Relaxed structures from a DFT study of gaseous Ir(PF3)2; name: bis(trifluorophosphine)iridium

They can include metastable forms and fragments. An ion may have rearranged or come apart. Learned potentials proposed many of the starting structures.

The neutral form of Ir(PF3)2 (6 F, 1 Ir and 2 P atoms, doublet), relaxed in ωB97X-D3(BJ):
9
pbc="F F F"
Ir 0.157 0.397 -1.514
F -1.274 2.521 0.446
P -0.015 1.623 0.203
F 1.078 2.675 0.59
F -0.048 0.853 1.563
F 1.147 -1.867 0.451
P 0.057 -1.517 -0.61
F -1.192 -1.819 0.277
F 0.089 -2.868 -1.406

The cation of Ir(PF3)2 (6 F, 1 Ir and 2 P atoms, charge +1, singlet), relaxed in ωB97X-D3(BJ):
9
pbc="F F F"
Ir -0.47 0.361 -1.519
F -0.677 2.911 0.123
P -0.21 1.459 0.269
F 1.211 1.616 0.813
F -0.951 0.983 1.519
F 1.484 -1.392 0.201
P 0.133 -1.401 -0.517
F -0.778 -1.946 0.584
F 0.258 -2.591 -1.472

The anion of Ir(PF3)2 (6 F, 1 Ir and 2 P atoms, charge -1, singlet), relaxed in ωB97X-D3(BJ):
9
pbc="F F F"
Ir -0.347 -1.212 -0.156
F -1.253 -0.149 2.826
P -0.073 -0.461 1.775
F 0.952 -0.99 2.905
F 0.5 1.028 1.833
F -1.227 0.577 -2.772
P -0.053 -0.003 -1.834
F 0.969 -0.238 -3.062
F 0.534 1.447 -1.514
